Relaxed structures: P6/mmm ThIr5(0001) on F-43m AlSb(100)

5 cells of ThIr5(0001) on 6 of AlSb(100), with [1-100] along [01-1]; the film is strained by −0.9% and −4.7% in the plane and +1.7% along its normal. The learned potential PET-MAD placed the film on the substrate, for up to three pairs of terminations. DFT then relaxed up to 6 Å on each side of the interface, with the rest of the substrate held and the rest of the film rigid, and the same atoms of each slab alone.

The interface (48 Al, 75 Ir, 48 Sb and 15 Th atoms), relaxed in r2SCAN+rVV10:
186
Lattice="0 8.7189 0 -13.0783 -4.3594 0 0 0 50.4" pbc="T T F"
Sb -10.994 0.003 7.005
Sb -2.275 0.003 7.005
Sb -6.635 4.363 7.005
Al -10.886 -1.546 9.019
Al -10.882 1.557 9.013
Al -2.163 1.557 9.013
Al -6.527 2.814 9.019
Al -6.522 5.917 9.013
Al -2.167 7.173 9.019
Sb -13.065 -2.179 10.415
Sb -8.702 -2.163 10.408
Sb -13.061 2.196 10.408
Sb -8.706 2.181 10.415
Sb -4.342 2.196 10.408
Sb -4.346 6.54 10.415
Al -13.058 -4.353 11.971
Al -8.699 0.006 11.971
Al -4.381 0.01 11.96
Al -8.741 4.369 11.96
Al -4.339 4.366 11.971
Al -0.022 4.369 11.96
Sb -10.899 0 13.499
Sb -6.539 0 13.499
Sb -2.18 0 13.499
Sb -10.899 4.359 13.499
Sb -6.539 4.359 13.499
Sb -2.18 4.359 13.499
Al -10.899 -2.18 15.041
Al -6.539 -2.18 15.041
Al -10.899 2.18 15.041
Al -6.539 2.18 15.041
Al -2.18 2.18 15.041
Al -2.18 6.539 15.041
Sb -8.719 -2.18 16.582
Sb -8.719 2.18 16.582
Sb -4.359 2.18 16.582
Sb 0 2.18 16.582
Sb -4.359 6.539 16.582
Sb 0 6.539 16.582
Al -8.719 0 18.123
Al -4.359 0 18.123
Al 0 0 18.123
Al -8.719 4.359 18.123
Al -4.359 4.359 18.123
Al 0 4.359 18.123
Sb -10.899 0 19.664
Sb -6.539 0 19.664
Sb -2.18 0 19.664
Sb -10.899 4.359 19.664
Sb -6.539 4.359 19.664
Sb -2.18 4.359 19.664
Al -10.899 -2.18 21.206
Al -6.539 -2.18 21.206
Al -10.899 2.18 21.206
Al -6.539 2.18 21.206
Al -2.18 2.18 21.206
Al -2.18 6.539 21.206
Sb -8.719 -2.18 22.747
Sb -8.719 2.18 22.747
Sb -4.359 2.18 22.747
Sb 0 2.18 22.747
Sb -4.359 6.539 22.747
Sb 0 6.539 22.747
Al -8.719 0 24.288
Al -4.359 0 24.288
Al 0 0 24.288
Al -8.719 4.359 24.288
Al -4.359 4.359 24.288
Al 0 4.359 24.288
Sb -10.899 0 25.83
Sb -6.539 0 25.83
Sb -2.18 0 25.83
Sb -10.899 4.359 25.83
Sb -6.539 4.359 25.83
Sb -2.18 4.359 25.83
Al -6.543 -2.169 27.349
Al -6.646 2.178 27.317
Al -2.241 6.542 27.317
Al -10.842 2.183 27.422
Al -10.901 -2.221 27.46
Al -1.978 2.171 27.454
Sb -4.396 2.712 28.585
Sb -0.071 6.719 28.779
Sb -4.373 6.896 28.814
Sb -8.622 -2.681 28.901
Sb -8.618 1.763 29.086
Sb -12.982 -2.147 29.248
Al -12.68 0.347 30.437
Sb -10.746 3.873 30.375
Al -4.793 4.794 30.414
Al -8.573 -0.59 30.479
Sb -5.42 1.257 30.792
Al -7.654 4.437 31.149
Sb -2.282 3.398 31.34
Al -0.258 7.781 31.346
Al -4.511 -1.233 31.487
Ir -7.72 1.973 31.749
Ir -6.939 -0.511 32.345
Ir -11.506 1.939 32.327
Ir -11.458 -3.327 32.424
Ir -0.908 1.383 32.387
Ir -5.484 3.341 32.449
Ir -8.853 -2.426 32.533
Ir -11.914 -0.735 32.544
Ir -3.514 5.388 32.505
Ir -0.909 5.403 32.501
Ir -6.14 5.83 32.465
Ir -9.513 0.218 32.576
Ir -3.607 1.371 32.622
Ir -9.508 3.626 32.611
Ir -2.325 7.817 32.563
Ir -7.557 0.96 34.383
Ir -12.702 -2.206 34.595
Ir -7.383 -1.987 34.636
Ir -12.541 0.675 34.646
Ir -2.06 0.717 34.649
Ir -10.042 1.989 34.612
Ir -4.822 4.889 34.629
Ir -10.135 5.08 34.643
Ir -5.015 2.106 34.665
Ir -2.192 6.434 34.672
Th -4.778 -0.795 34.918
Th -12.664 3.569 34.879
Th -2.215 3.558 34.914
Th -7.47 3.76 34.867
Th -10.016 -0.832 35.177
Ir -6.218 1.491 36.844
Ir -9.951 3.583 36.799
Ir -6.155 5.715 36.813
Ir -2.102 7.933 36.846
Ir -11.444 -3.072 36.902
Ir -8.77 -2.884 36.87
Ir -12.55 -0.784 36.873
Ir -7.288 -0.754 36.922
Ir -8.78 1.337 36.89
Ir -3.579 1.314 36.853
Ir -11.412 1.509 36.895
Ir -0.963 1.496 36.91
Ir -4.739 3.571 36.899
Ir -0.926 5.673 36.861
Ir -3.542 5.804 36.865
Th -10.057 -0.78 38.988
Th -4.826 -0.78 38.988
Th -12.673 3.58 38.988
Th -7.441 3.58 38.988
Th -2.21 3.58 38.988
Ir -12.677 -2.217 39.111
Ir -7.446 -2.217 39.111
Ir -12.675 0.665 39.111
Ir -7.444 0.665 39.111
Ir -2.213 0.665 39.111
Ir -10.062 2.142 39.111
Ir -4.83 2.142 39.111
Ir -10.06 5.024 39.111
Ir -4.828 5.024 39.111
Ir -2.215 6.502 39.111
Ir -11.515 -3.224 41.283
Ir -8.897 -2.691 41.282
Ir -12.336 -0.776 41.281
Ir -7.105 -0.776 41.281
Ir -8.899 1.136 41.283
Ir -3.668 1.136 41.283
Ir -11.512 1.669 41.282
Ir -6.281 1.669 41.282
Ir -1.05 1.669 41.282
Ir -9.72 3.583 41.281
Ir -4.489 3.583 41.281
Ir -6.284 5.495 41.283
Ir -1.052 5.495 41.283
Ir -3.665 6.028 41.282
Ir -1.873 7.943 41.281
Th -10.072 -0.784 43.391
Th -4.84 -0.784 43.391
Th -12.687 3.575 43.391
Th -7.456 3.575 43.391
Th -2.225 3.575 43.391
Ir -12.695 -2.212 43.489
Ir -7.464 -2.212 43.489
Ir -12.7 0.648 43.488
Ir -7.468 0.648 43.488
Ir -2.237 0.648 43.488
Ir -10.08 2.148 43.489
Ir -4.848 2.148 43.489
Ir -10.084 5.008 43.488
Ir -4.853 5.008 43.488
Ir -2.233 6.507 43.489

The strained slab of P6/mmm ThIr5(0001) alone (75 Ir and 15 Th atoms), relaxed in r2SCAN+rVV10:
90
Lattice="0 8.7189 0 -13.0783 -4.3594 0 0 0 24" pbc="T T F"
Ir -11.531 -3.395 6.545
Ir -8.918 -2.624 6.545
Ir -12.184 -0.829 6.525
Ir -6.955 -0.828 6.525
Ir -8.916 0.965 6.546
Ir -3.684 0.965 6.545
Ir -11.533 1.736 6.545
Ir -6.302 1.735 6.545
Ir -1.07 1.735 6.545
Ir -9.569 3.531 6.525
Ir -4.338 3.531 6.525
Ir -6.3 5.325 6.546
Ir -1.068 5.324 6.546
Ir -3.685 6.094 6.545
Ir -1.722 7.891 6.525
Ir -12.616 -2.252 8.655
Ir -7.387 -2.252 8.655
Ir -12.62 0.587 8.656
Ir -7.389 0.588 8.656
Ir -2.159 0.587 8.656
Ir -10.002 2.108 8.655
Ir -4.77 2.107 8.655
Ir -10.006 4.947 8.656
Ir -4.773 4.947 8.656
Ir -2.155 6.467 8.655
Th -10.019 -0.832 8.842
Th -4.789 -0.832 8.84
Th -12.636 3.527 8.842
Th -7.404 3.527 8.841
Th -2.172 3.527 8.841
Ir -11.372 -3.137 10.865
Ir -8.753 -2.898 10.858
Ir -12.45 -0.836 10.888
Ir -7.219 -0.836 10.888
Ir -8.756 1.223 10.864
Ir -3.524 1.223 10.864
Ir -11.369 1.461 10.858
Ir -6.137 1.461 10.858
Ir -0.906 1.461 10.858
Ir -9.834 3.524 10.888
Ir -4.603 3.524 10.888
Ir -6.14 5.582 10.864
Ir -0.909 5.582 10.864
Ir -3.522 5.821 10.858
Ir -1.988 7.883 10.888
Th -9.998 -0.837 12.986
Th -4.767 -0.837 12.986
Th -12.614 3.522 12.986
Th -7.383 3.522 12.986
Th -2.151 3.522 12.986
Ir -12.619 -2.274 13.109
Ir -7.387 -2.274 13.109
Ir -12.617 0.608 13.109
Ir -7.385 0.608 13.109
Ir -2.154 0.608 13.109
Ir -10.003 2.085 13.109
Ir -4.772 2.085 13.109
Ir -10.001 4.967 13.109
Ir -4.77 4.967 13.109
Ir -2.156 6.444 13.109
Ir -11.456 -3.281 15.281
Ir -8.838 -2.748 15.281
Ir -12.277 -0.833 15.279
Ir -7.046 -0.833 15.279
Ir -8.841 1.078 15.281
Ir -3.609 1.078 15.281
Ir -11.454 1.612 15.281
Ir -6.222 1.612 15.281
Ir -0.991 1.612 15.281
Ir -9.662 3.526 15.279
Ir -4.43 3.526 15.279
Ir -6.225 5.438 15.281
Ir -0.994 5.438 15.281
Ir -3.607 5.971 15.281
Ir -1.815 7.886 15.279
Th -10.013 -0.842 17.389
Th -4.782 -0.842 17.389
Th -12.629 3.518 17.389
Th -7.397 3.518 17.389
Th -2.166 3.518 17.389
Ir -12.637 -2.269 17.488
Ir -7.405 -2.269 17.488
Ir -12.641 0.591 17.487
Ir -7.41 0.591 17.487
Ir -2.178 0.591 17.487
Ir -10.021 2.09 17.488
Ir -4.79 2.09 17.488
Ir -10.025 4.951 17.487
Ir -4.794 4.951 17.487
Ir -2.174 6.45 17.488

The interface (48 Al, 75 Ir, 48 Sb and 15 Th atoms), relaxed in r2SCAN+rVV10:
186
Lattice="0 8.7189 0 -13.0783 -4.3594 0 0 0 48" pbc="T T F"
Sb -11.163 0.012 6.652
Sb -6.259 0.012 6.658
Sb -2.444 0.012 6.652
Sb -10.618 4.371 6.658
Sb -6.804 4.372 6.652
Sb -1.899 4.371 6.658
Al -13.071 -4.32 7.39
Al -8.712 0.039 7.39
Al -4.352 4.399 7.39
Al -10.882 -2.166 8.238
Al -6.535 -2.17 8.238
Al -10.895 2.189 8.238
Al -6.523 2.194 8.238
Al -2.176 2.189 8.238
Al -2.163 6.553 8.238
Sb -13.068 -2.216 9.83
Sb -8.709 -2.142 9.836
Sb -8.709 2.143 9.83
Sb -13.069 2.217 9.836
Sb -4.35 2.217 9.836
Sb -4.349 6.503 9.83
Al -8.719 0 11.368
Al -4.359 0 11.368
Al 0 0 11.368
Al -8.719 4.359 11.368
Al -4.359 4.359 11.368
Al 0 4.359 11.368
Sb -10.899 0 12.909
Sb -6.539 0 12.909
Sb -2.18 0 12.909
Sb -10.899 4.359 12.909
Sb -6.539 4.359 12.909
Sb -2.18 4.359 12.909
Al -10.899 -2.18 14.451
Al -6.539 -2.18 14.451
Al -10.899 2.18 14.451
Al -6.539 2.18 14.451
Al -2.18 2.18 14.451
Al -2.18 6.539 14.451
Sb -8.719 -2.18 15.992
Sb -8.719 2.18 15.992
Sb -4.359 2.18 15.992
Sb 0 2.18 15.992
Sb -4.359 6.539 15.992
Sb 0 6.539 15.992
Al -8.719 0 17.533
Al -4.359 0 17.533
Al 0 0 17.533
Al -8.719 4.359 17.533
Al -4.359 4.359 17.533
Al 0 4.359 17.533
Sb -10.899 0 19.075
Sb -6.539 0 19.075
Sb -2.18 0 19.075
Sb -10.899 4.359 19.075
Sb -6.539 4.359 19.075
Sb -2.18 4.359 19.075
Al -10.899 -2.18 20.616
Al -6.539 -2.18 20.616
Al -10.899 2.18 20.616
Al -6.539 2.18 20.616
Al -2.18 2.18 20.616
Al -2.18 6.539 20.616
Sb -8.719 -2.18 22.157
Sb -8.719 2.18 22.157
Sb -4.359 2.18 22.157
Sb 0 2.18 22.157
Sb -4.359 6.539 22.157
Sb 0 6.539 22.157
Al -8.719 0 23.698
Al -4.359 0 23.698
Al 0 0 23.698
Al -8.719 4.359 23.698
Al -4.359 4.359 23.698
Al 0 4.359 23.698
Sb -2.195 4.377 25.143
Sb -10.887 -0.438 25.216
Sb -6.503 0.05 25.16
Sb -6.559 4.357 25.202
Sb -2.201 -0.031 25.309
Sb -10.903 4.438 25.483
Al -10.747 1.908 26.357
Al -6.362 6.582 26.619
Al -6.434 2.185 26.73
Al -2.005 2.25 26.717
Al -1.998 6.44 26.814
Sb -12.787 1.41 28.049
Sb -8.518 -1.672 28.113
Al -10.812 -3.191 28.228
Sb -8.651 1.767 28.154
Sb -4.274 2.737 28.186
Sb -4.28 6.017 28.209
Al -0.155 3.006 28.259
Sb -0.656 0.039 29.035
Al -8.347 4.401 29.445
Al -5.686 0.036 29.579
Ir -5.293 4.388 30.138
Ir -8.059 0.04 30.178
Ir -12.392 -2.411 30.278
Ir -1.96 2.586 30.294
Ir -12.463 2.53 30.422
Ir -7.141 2.47 30.396
Ir -10.63 4.368 30.412
Ir -0.048 4.412 30.391
Ir -2.024 6.138 30.372
Ir -7.129 6.322 30.387
Ir -9.826 -1.878 30.489
Ir -2.74 0.011 30.487
Ir -9.867 1.934 30.51
Ir -4.542 1.908 30.598
Ir -4.558 6.875 30.61
Ir -8.212 -1.391 32.535
Ir -8.269 1.427 32.539
Ir -0.532 2.935 32.495
Ir -10.985 -2.933 32.574
Ir -2.971 1.501 32.597
Ir -11.027 2.947 32.596
Ir -5.797 3.053 32.552
Ir -5.79 5.697 32.553
Ir -0.543 5.859 32.553
Ir -2.942 7.227 32.596
Th -8.417 4.374 32.736
Th -10.894 0 32.783
Th -0.459 0.053 32.805
Th -3.131 4.36 32.769
Th -5.657 0.028 32.913
Ir -0.29 4.382 34.738
Ir -4.45 6.657 34.747
Ir -12.308 -2.267 34.773
Ir -7.083 -2.286 34.793
Ir -9.677 -2.046 34.757
Ir -8.145 0.017 34.77
Ir -2.899 0.014 34.792
Ir -9.695 2.073 34.769
Ir -4.447 2.1 34.754
Ir -12.331 2.327 34.796
Ir -7.08 2.311 34.785
Ir -1.823 2.324 34.825
Ir -10.769 4.378 34.83
Ir -5.566 4.377 34.82
Ir -1.853 6.409 34.845
Th -10.937 0.016 36.899
Th -5.705 0.016 36.899
Th -0.474 0.016 36.899
Th -8.321 4.375 36.899
Th -3.09 4.375 36.899
Ir -10.939 -2.899 37.022
Ir -8.325 -1.422 37.022
Ir -8.324 1.46 37.022
Ir -3.092 1.46 37.022
Ir -10.941 2.938 37.022
Ir -5.71 2.938 37.022
Ir -0.478 2.938 37.022
Ir -5.708 5.82 37.022
Ir -0.477 5.82 37.022
Ir -3.094 7.297 37.022
Ir -12.395 -2.429 39.194
Ir -9.776 -1.895 39.194
Ir -7.984 0.019 39.193
Ir -2.753 0.019 39.193
Ir -9.779 1.931 39.194
Ir -4.548 1.931 39.194
Ir -12.392 2.464 39.194
Ir -7.16 2.464 39.194
Ir -1.929 2.464 39.194
Ir -10.6 4.379 39.193
Ir -5.369 4.379 39.193
Ir -0.137 4.379 39.193
Ir -7.163 6.29 39.194
Ir -1.932 6.29 39.194
Ir -4.545 6.824 39.194
Th -10.951 0.011 41.302
Th -5.72 0.011 41.302
Th -0.489 0.011 41.302
Th -8.336 4.37 41.302
Th -3.104 4.37 41.302
Ir -10.963 -2.916 41.4
Ir -8.344 -1.416 41.401
Ir -8.348 1.444 41.4
Ir -3.116 1.444 41.4
Ir -10.959 2.943 41.401
Ir -5.728 2.943 41.401
Ir -0.496 2.943 41.401
Ir -5.732 5.803 41.4
Ir -0.501 5.803 41.4
Ir -3.112 7.303 41.401

The interface (48 Al, 75 Ir, 48 Sb and 15 Th atoms), relaxed in r2SCAN+rVV10:
186
Lattice="0 8.7189 0 -13.0783 -4.3594 0 0 0 50.4" pbc="T T F"
Sb -10.994 0.003 6.879
Sb -2.275 0.003 6.879
Sb -6.635 4.363 6.879
Al -10.886 -1.546 8.893
Al -10.882 1.557 8.887
Al -2.163 1.557 8.887
Al -6.527 2.814 8.893
Al -6.522 5.917 8.887
Al -2.167 7.173 8.893
Sb -13.065 -2.179 10.288
Sb -8.702 -2.163 10.282
Sb -13.061 2.196 10.282
Sb -8.706 2.181 10.288
Sb -4.342 2.196 10.282
Sb -4.346 6.54 10.288
Al -13.058 -4.353 11.845
Al -8.699 0.006 11.845
Al -4.381 0.01 11.833
Al -8.741 4.369 11.833
Al -4.339 4.366 11.845
Al -0.022 4.369 11.833
Sb -10.899 0 13.373
Sb -6.539 0 13.373
Sb -2.18 0 13.373
Sb -10.899 4.359 13.373
Sb -6.539 4.359 13.373
Sb -2.18 4.359 13.373
Al -10.899 -2.18 14.914
Al -6.539 -2.18 14.914
Al -10.899 2.18 14.914
Al -6.539 2.18 14.914
Al -2.18 2.18 14.914
Al -2.18 6.539 14.914
Sb -8.719 -2.18 16.456
Sb -8.719 2.18 16.456
Sb -4.359 2.18 16.456
Sb 0 2.18 16.456
Sb -4.359 6.539 16.456
Sb 0 6.539 16.456
Al -8.719 0 17.997
Al -4.359 0 17.997
Al 0 0 17.997
Al -8.719 4.359 17.997
Al -4.359 4.359 17.997
Al 0 4.359 17.997
Sb -10.899 0 19.538
Sb -6.539 0 19.538
Sb -2.18 0 19.538
Sb -10.899 4.359 19.538
Sb -6.539 4.359 19.538
Sb -2.18 4.359 19.538
Al -10.899 -2.18 21.079
Al -6.539 -2.18 21.079
Al -10.899 2.18 21.079
Al -6.539 2.18 21.079
Al -2.18 2.18 21.079
Al -2.18 6.539 21.079
Sb -8.719 -2.18 22.621
Sb -8.719 2.18 22.621
Sb -4.359 2.18 22.621
Sb 0 2.18 22.621
Sb -4.359 6.539 22.621
Sb 0 6.539 22.621
Al -8.719 0 24.162
Al -4.359 0 24.162
Al 0 0 24.162
Al -8.719 4.359 24.162
Al -4.359 4.359 24.162
Al 0 4.359 24.162
Sb -10.899 0 25.703
Sb -6.539 0 25.703
Sb -2.18 0 25.703
Sb -10.899 4.359 25.703
Sb -6.539 4.359 25.703
Sb -2.18 4.359 25.703
Al -10.882 -2.214 27.174
Al -6.544 -2.145 27.166
Al -10.952 2.195 27.272
Al -6.494 2.16 27.279
Al -2.113 2.198 27.264
Al -2.247 6.52 27.265
Sb -8.703 -2.202 28.675
Sb -12.95 -2.196 28.791
Sb -4.284 2.155 28.826
Sb -4.487 6.543 28.792
Sb -0.078 6.545 28.838
Sb -8.733 2.158 28.897
Al -9.824 -0.108 30.396
Al -12.517 -0.015 30.448
Al -4.89 4.343 30.435
Al -7.585 4.463 30.449
Sb -7.067 -0.031 30.502
Al -4.214 -0.024 30.463
Al -0.117 0.011 30.464
Sb -10.344 4.312 30.48
Sb -2.174 4.39 30.467
Ir -11.128 0.753 32.325
Ir -6.217 3.598 32.353
Ir -8.681 -0.75 32.504
Ir -5.715 0.815 32.481
Ir -11.648 3.517 32.509
Ir -0.732 3.534 32.487
Ir -8.789 5.062 32.514
Ir -3.619 5.247 32.483
Ir -3.389 -0.61 32.676
Ir -1.005 0.496 32.662
Th -8.681 2.164 32.888
Th -11.331 -2.188 32.986
Th -3.406 2.342 32.977
Th -0.898 6.363 32.957
Th -6.131 6.525 33.015
Ir -11.158 2.145 34.704
Ir -5.941 2.194 34.729
Ir -8.546 -2.2 34.768
Ir -10.1 -0.147 34.793
Ir -4.892 -0.138 34.831
Ir -7.477 0.117 34.848
Ir -0.678 2.161 34.782
Ir -7.532 4.191 34.836
Ir -4.891 4.499 34.795
Ir -3.308 6.545 34.822
Ir -12.701 0.096 34.856
Ir -12.754 4.184 34.855
Ir -2.249 4.233 34.894
Ir -10.148 4.481 34.85
Ir -2.3 0.182 34.978
Ir -8.763 -0.732 36.997
Ir -11.331 0.75 37.005
Ir -6.112 0.782 37.006
Ir -11.353 3.551 37.009
Ir -6.109 3.619 37.005
Ir -0.85 3.613 37.018
Ir -8.753 5.066 37.007
Ir -3.592 5.082 37.009
Th -11.342 -2.197 37.055
Ir -3.564 -0.782 37.058
Ir -0.832 0.736 37.06
Th -8.729 2.163 37.052
Th -3.487 2.161 37.075
Th -6.16 6.55 37.069
Th -0.92 6.531 37.077
Ir -8.437 -2.19 39.229
Ir -10.164 -0.239 39.241
Ir -4.932 -0.239 39.241
Ir -12.779 0.217 39.237
Ir -7.547 0.217 39.237
Ir -2.316 0.217 39.237
Ir -11.053 2.169 39.229
Ir -5.821 2.169 39.229
Ir -0.59 2.169 39.229
Ir -12.779 4.12 39.241
Ir -7.548 4.12 39.241
Ir -2.317 4.12 39.241
Ir -10.163 4.577 39.237
Ir -4.932 4.577 39.237
Ir -3.206 6.529 39.229
Th -11.354 -2.197 41.324
Th -8.738 2.163 41.324
Th -3.507 2.163 41.324
Th -6.122 6.522 41.324
Th -0.891 6.522 41.324
Ir -8.738 -0.761 41.444
Ir -3.507 -0.761 41.444
Ir -11.359 0.729 41.444
Ir -6.128 0.729 41.444
Ir -0.897 0.729 41.444
Ir -11.354 3.599 41.444
Ir -6.123 3.599 41.444
Ir -0.891 3.599 41.444
Ir -8.744 5.089 41.444
Ir -3.512 5.089 41.444
Ir -8.445 -2.194 43.604
Ir -10.188 -0.26 43.564
Ir -4.957 -0.26 43.564
Ir -12.799 0.226 43.564
Ir -7.567 0.226 43.564
Ir -2.336 0.226 43.564
Ir -11.061 2.166 43.604
Ir -5.829 2.166 43.604
Ir -0.598 2.166 43.604
Ir -12.804 4.099 43.564
Ir -7.573 4.099 43.564
Ir -2.341 4.099 43.564
Ir -10.183 4.585 43.564
Ir -4.952 4.585 43.564
Ir -3.214 6.525 43.604

The strained slab of P6/mmm ThIr5(0001) alone (75 Ir and 15 Th atoms), relaxed in r2SCAN+rVV10:
90
Lattice="0 8.7189 0 -13.0783 -4.3594 0 0 0 24" pbc="T T F"
Ir -8.759 -0.782 6.538
Ir -3.536 -0.771 6.537
Ir -11.35 0.737 6.534
Ir -6.115 0.742 6.536
Ir -0.88 0.748 6.536
Ir -11.394 3.581 6.536
Ir -6.176 3.576 6.537
Ir -0.918 3.581 6.54
Ir -8.707 5.103 6.536
Ir -3.478 5.104 6.532
Th -11.349 -2.2 6.561
Th -8.747 2.16 6.569
Th -3.511 2.166 6.568
Th -6.113 6.52 6.559
Th -0.891 6.525 6.563
Ir -8.453 -2.197 8.727
Ir -10.153 -0.225 8.709
Ir -4.923 -0.226 8.713
Ir -12.766 0.188 8.707
Ir -7.535 0.188 8.707
Ir -2.304 0.189 8.705
Ir -11.07 2.162 8.726
Ir -5.838 2.162 8.727
Ir -0.607 2.163 8.727
Ir -12.769 4.135 8.714
Ir -7.538 4.134 8.721
Ir -2.306 4.135 8.716
Ir -10.15 4.546 8.699
Ir -4.918 4.545 8.695
Ir -3.223 6.522 8.725
Th -11.352 -2.199 10.847
Th -3.502 2.16 10.849
Th -6.121 6.519 10.847
Th -0.887 6.519 10.849
Ir -8.732 -0.757 10.921
Ir -3.498 -0.758 10.921
Ir -11.347 0.719 10.921
Ir -6.118 0.718 10.923
Ir -0.889 0.718 10.922
Th -8.732 2.161 10.85
Ir -11.341 3.603 10.92
Ir -6.104 3.605 10.921
Ir -0.881 3.604 10.923
Ir -8.742 5.08 10.922
Ir -3.51 5.08 10.92
Ir -8.428 -2.198 13.114
Ir -10.155 -0.247 13.127
Ir -4.923 -0.247 13.127
Ir -12.77 0.209 13.122
Ir -7.538 0.209 13.122
Ir -2.307 0.209 13.122
Ir -11.044 2.161 13.114
Ir -5.812 2.161 13.114
Ir -0.581 2.161 13.114
Ir -12.77 4.112 13.127
Ir -7.539 4.112 13.127
Ir -2.308 4.112 13.127
Ir -10.154 4.569 13.122
Ir -4.923 4.569 13.122
Ir -3.197 6.521 13.114
Th -11.345 -2.204 15.209
Th -8.729 2.155 15.209
Th -3.498 2.155 15.209
Th -6.114 6.515 15.209
Th -0.882 6.515 15.209
Ir -8.729 -0.768 15.329
Ir -3.498 -0.768 15.329
Ir -11.35 0.721 15.329
Ir -6.119 0.721 15.329
Ir -0.888 0.721 15.329
Ir -11.345 3.591 15.329
Ir -6.114 3.591 15.329
Ir -0.882 3.591 15.329
Ir -8.735 5.081 15.329
Ir -3.503 5.081 15.329
Ir -10.179 -0.268 17.449
Ir -4.948 -0.268 17.449
Ir -12.79 0.218 17.45
Ir -7.558 0.218 17.45
Ir -2.327 0.218 17.45
Ir -12.795 4.091 17.449
Ir -7.564 4.091 17.449
Ir -2.332 4.091 17.449
Ir -10.174 4.578 17.45
Ir -4.943 4.578 17.45
Ir -8.436 -2.202 17.489
Ir -11.052 2.158 17.489
Ir -5.82 2.158 17.489
Ir -0.589 2.158 17.489
Ir -3.205 6.517 17.489
